Relaxed surfaces of MgSnSb2 (I-42d)

Miller indices refer to the conventional cell with roughly a = 6.6 Å, c = 12.8 Å. A slab's termination, or an adsorbate's site, needn't be the most stable one. Unless it was free, the lattice is the bulk crystal's, which may come from another functional.

A (112) slab (12 Mg, 24 Sb and 12 Sn atoms), relaxed in r2SCAN with the first 16 atoms held:
48
Lattice="9.284 0 0 0 15.8989 0 0 0 22.8016" pbc="T T F"
Sb 0.003 2.758 10.934
Sb 4.639 2.754 10.928
Sb 2.318 6.733 10.934
Sb 6.966 6.729 10.928
Sb 0.003 10.708 10.934
Sb 4.639 10.704 10.928
Sb 2.318 14.682 10.934
Sb 6.966 14.678 10.928
Mg 2.321 1.447 11.873
Sn 6.963 1.447 11.873
Mg 0 5.421 11.873
Sn 4.642 5.421 11.873
Mg 2.321 9.396 11.873
Sn 6.963 9.396 11.873
Mg 0 13.371 11.873
Sn 4.642 13.371 11.873
Sb 3.53 15.308 6.465
Sb 0.998 3.496 6.639
Sb 1.016 11.811 6.758
Sb 8.17 7.744 6.94
Mg 3.344 1.978 7.458
Sn 0.988 6.098 7.685
Mg 3.059 10.223 7.87
Mg 5.495 14.247 8.145
Sb 8.195 15.334 8.145
Sn 1.625 14.219 8.188
Sb 5.664 3.437 8.27
Mg 6.073 6.316 8.323
Sb 3.365 7.429 8.318
Sn 8.422 10.313 8.276
Sb 5.657 11.34 8.284
Sn 8.332 2.302 8.352
Sb 2.218 1.704 14.619
Sb 0.299 5.647 14.603
Sb 2.205 9.589 14.631
Sb 7.06 1.483 14.704
Sb 4.601 5.379 14.705
Sb 7.01 9.382 14.704
Sb 4.603 13.443 14.707
Sb 0.075 13.601 14.673
Mg 7.179 4.285 14.873
Mg 4.551 0.326 14.99
Mg 4.536 8.146 14.968
Mg 7.064 12.13 15.009
Sn 2.287 12.197 15.781
Sn 0.09 0.283 15.976
Sn 0.051 8.178 15.973
Sn 2.328 4.2 16.079

A (110) slab (6 Mg, 12 Sb and 6 Sn atoms), relaxed in r2SCAN:
24
Lattice="7.9494 0 0 -2.5282 7.5367 0 0 0 25.9319" pbc="T T F"
Sb 3.93 2.857 6.725
Sb -1.282 6.709 7.042
Sn 3.731 0.34 7.703
Mg 6.336 3.93 7.717
Mg 2.868 3.592 9.268
Sb 2.822 6.445 9.476
Sn -2.479 7.477 9.485
Sb 0.162 2.775 9.556
Sb 4.127 2.783 11.705
Sb -1.148 6.551 11.82
Mg 1.516 7.479 11.804
Sn -1.152 3.714 11.888
Sn 2.823 3.714 14.044
Sb 2.827 6.551 14.111
Mg -2.459 7.479 14.128
Sb 0.152 2.783 14.227
Sb 4.136 2.775 16.376
Sn 1.496 7.477 16.446
Sb -1.153 6.445 16.456
Mg -1.107 3.592 16.663
Sn 7.706 0.34 18.229
Mg 2.362 3.93 18.214
Sb 2.693 6.709 18.89
Sb -0.045 2.857 19.207

A (100) slab (8 Mg, 16 Sb and 8 Sn atoms), relaxed in r2SCAN:
32
Lattice="6.5648 0 0 0 12.9067 0 0 0 27.4593" pbc="T T F"
Sb 5.293 12.223 7.143
Sb 0.824 1.291 7.295
Sn 6.003 3.367 8.849
Sn 3.17 0.248 8.897
Mg 6.161 10.293 9.006
Mg 3.999 5.483 9.349
Sb 5.004 7.993 10.292
Sb 1.548 4.608 10.376
Sb 1.778 11.197 10.43
Sb 4.756 1.679 10.747
Sn 0.125 6.419 12.016
Mg 6.546 12.815 11.979
Sn 3.371 9.559 12.077
Mg 3.117 3.259 12.294
Sb 4.942 4.867 13.726
Sb 1.759 7.952 13.706
Sb 4.905 11.32 13.734
Sb 1.524 1.499 13.753
Mg 0.166 9.713 15.165
Sn 6.476 3.105 15.382
Sn 3.158 12.872 15.443
Mg 3.301 6.361 15.48
Sb 5.091 8.132 16.713
Sb 1.504 4.744 17.03
Sb 1.734 11.061 17.083
Sb 4.843 1.54 17.168
Mg 5.848 11.936 18.111
Mg 3.686 3.84 18.453
Sn 0.113 6.701 18.562
Sn 3.844 9.82 18.61
Sb 2.459 7.745 20.164
Sb 4.554 5.769 20.316

A (102) slab (10 Mg, 20 Sb and 10 Sn atoms), relaxed in r2SCAN:
40
Lattice="6.5648 0 0 0 18.411 0 0 0 23.5311" pbc="T T F"
Sb 1.418 9.215 6.811
Sb 1.565 13.922 6.781
Sb 1.54 4.502 7.032
Sb 1.714 18.405 6.953
Mg 2.888 6.983 7.57
Mg 2.841 11.494 7.57
Sn 2.935 16.015 7.795
Sn 3.007 2.274 7.875
Sn 0.186 9.212 9.301
Sb 5.088 11.523 9.304
Mg 0.265 13.783 9.335
Sb 5.01 6.95 9.417
Mg 0.172 18.332 9.418
Sn 0.081 4.657 9.465
Sb 5.132 2.254 9.629
Sb 5.092 16.05 9.573
Sn 3.455 11.496 11.629
Mg 3.335 6.923 11.683
Sb 1.722 9.236 11.729
Mg 3.335 2.204 11.848
Sb 1.745 4.563 11.766
Sb 1.756 13.769 11.766
Sb 1.722 18.302 11.802
Sn 3.455 16.042 11.902
Sb 5.132 6.873 13.902
Sb 5.092 11.487 13.958
Sb 5.01 2.177 14.114
Sn 0.081 4.47 14.066
Mg 0.172 9.206 14.113
Mg 0.265 13.755 14.196
Sb 5.088 16.015 14.227
Sn 0.186 18.326 14.23
Sn 3.007 6.853 15.656
Sn 2.935 11.523 15.736
Mg 2.888 2.143 15.961
Mg 2.841 16.044 15.961
Sb 1.54 4.624 16.499
Sb 1.714 9.132 16.578
Sb 1.418 18.323 16.72
Sb 1.565 13.615 16.75
